Relaxed point defects in Ca2BiI (R-3m)

Each is one defect in a periodic cell, named by the atoms that it adds and removes. Nearby atoms may have rearranged, and its site needn't be the most stable one. Unless it was free, the lattice is the bulk crystal's, which may come from another functional.

One interstitial H atom (Bi12Ca24HI12, charge +1), loosely relaxed in r2SCAN:
49
Lattice="-9.3694 2.7047 -7.5653 -2.3423 -9.4665 -7.5653 -11.7117 1.3524 7.5653" pbc="T T T"
I -11.721 -4.005 -11.387
Ca -11.758 -6.709 -9.196
Ca -7.03 -6.735 -9.204
Ca -9.36 -2.655 -9.196
Ca -14.06 -2.648 -9.204
H -20.592 -5.376 -7.594
Bi -18.658 -5.383 -7.623
Bi -14.173 -5.367 -7.63
Bi -9.39 -5.364 -7.636
Bi -11.696 -1.316 -7.614
Ca -9.34 -8.061 -6.051
Ca -11.748 -4.035 -6.055
Ca -4.643 -8.075 -6.027
Ca -7.026 -4.032 -6.045
Ca -14.028 0.044 -6.044
Ca -9.335 0.013 -6.022
Ca -21.11 -3.925 -5.908
Ca -16.352 -3.906 -5.917
I -11.699 1.387 -3.857
I -6.983 1.41 -3.857
I -16.386 -6.728 -3.846
I -11.696 -6.742 -3.816
I -7.045 -6.723 -3.83
I -18.727 -2.664 -3.838
I -14.039 -2.67 -3.829
I -9.356 -2.665 -3.845
I -4.663 -2.679 -3.827
I -16.388 1.395 -3.845
Ca -18.773 2.638 -1.752
Ca -14.018 2.634 -1.773
Ca -14.046 -5.378 -1.65
Ca -9.331 -5.286 -1.689
Ca -16.377 -1.339 -1.637
Ca -11.681 -1.319 -1.642
Ca -6.999 -1.298 -1.637
Ca -2.306 -1.319 -1.637
Bi -16.39 -4.037 -0.057
Bi -11.69 -4.036 -0.061
Bi -18.702 0.04 -0.053
Bi -14.033 0.033 -0.066
Bi -4.64 0.039 -0.051
Bi -9.351 0.056 -0.065
Bi -13.972 -8.084 -0.042
Bi -7.022 -4.007 -0.048
Ca -14.053 -2.675 1.517
Ca -9.36 -2.641 1.517
Ca -11.7 1.398 1.526
Ca -16.357 1.292 1.59
I -11.71 -1.325 3.711

One interstitial H atom (Bi12Ca24HI12, atomic moments summing to 0.5 μB), loosely relaxed in r2SCAN:
49
Lattice="-9.3694 2.7047 -7.5653 -2.3423 -9.4665 -7.5653 -11.7117 1.3524 7.5653" pbc="T T T"
I -11.71 -4.012 -11.402
Ca -11.711 -6.712 -9.207
Ca -7.013 -6.725 -9.208
Ca -14.047 -2.673 -9.199
Ca -9.35 -2.656 -9.203
Bi -18.578 -5.368 -7.624
Bi -14.054 -5.375 -7.622
Bi -9.355 -5.366 -7.632
Bi -11.698 -1.319 -7.619
H -20.895 -5.47 -7.543
Ca -9.351 -8.069 -6.042
Ca -4.684 -8.053 -6.015
Ca -21.065 -4.036 -6.033
Ca -16.337 -3.969 -5.982
Ca -11.704 -4.03 -6.045
Ca -7.013 -4.01 -6.039
Ca -9.358 0.043 -6.039
Ca -14.028 0.056 -6.037
I -6.989 1.405 -3.864
I -16.381 -6.728 -3.842
I -11.696 -6.738 -3.821
I -7.027 -6.716 -3.841
I -18.712 -2.654 -3.838
I -14.031 -2.67 -3.837
I -9.354 -2.666 -3.845
I -4.669 -2.666 -3.839
I -16.374 1.395 -3.841
I -11.688 1.388 -3.84
Ca -9.322 -5.354 -1.656
Ca -2.348 -1.328 -1.659
Ca -14.003 2.69 -1.695
Ca -14.056 -5.377 -1.644
Ca -16.39 -1.313 -1.641
Ca -11.686 -1.333 -1.645
Ca -7.008 -1.306 -1.642
Ca -18.729 2.762 -1.636
Bi -14.128 -8.07 -0.055
Bi -16.386 -4.012 -0.056
Bi -11.686 -4.044 -0.07
Bi -14.026 0.019 -0.064
Bi -9.356 0.045 -0.064
Bi -4.673 0.047 -0.057
Bi -7.004 -4.004 -0.049
Bi -18.715 0.059 -0.047
Ca -14.024 -2.684 1.522
Ca -9.355 -2.66 1.525
Ca -16.347 1.367 1.542
Ca -11.698 1.394 1.527
I -11.701 -1.324 3.722
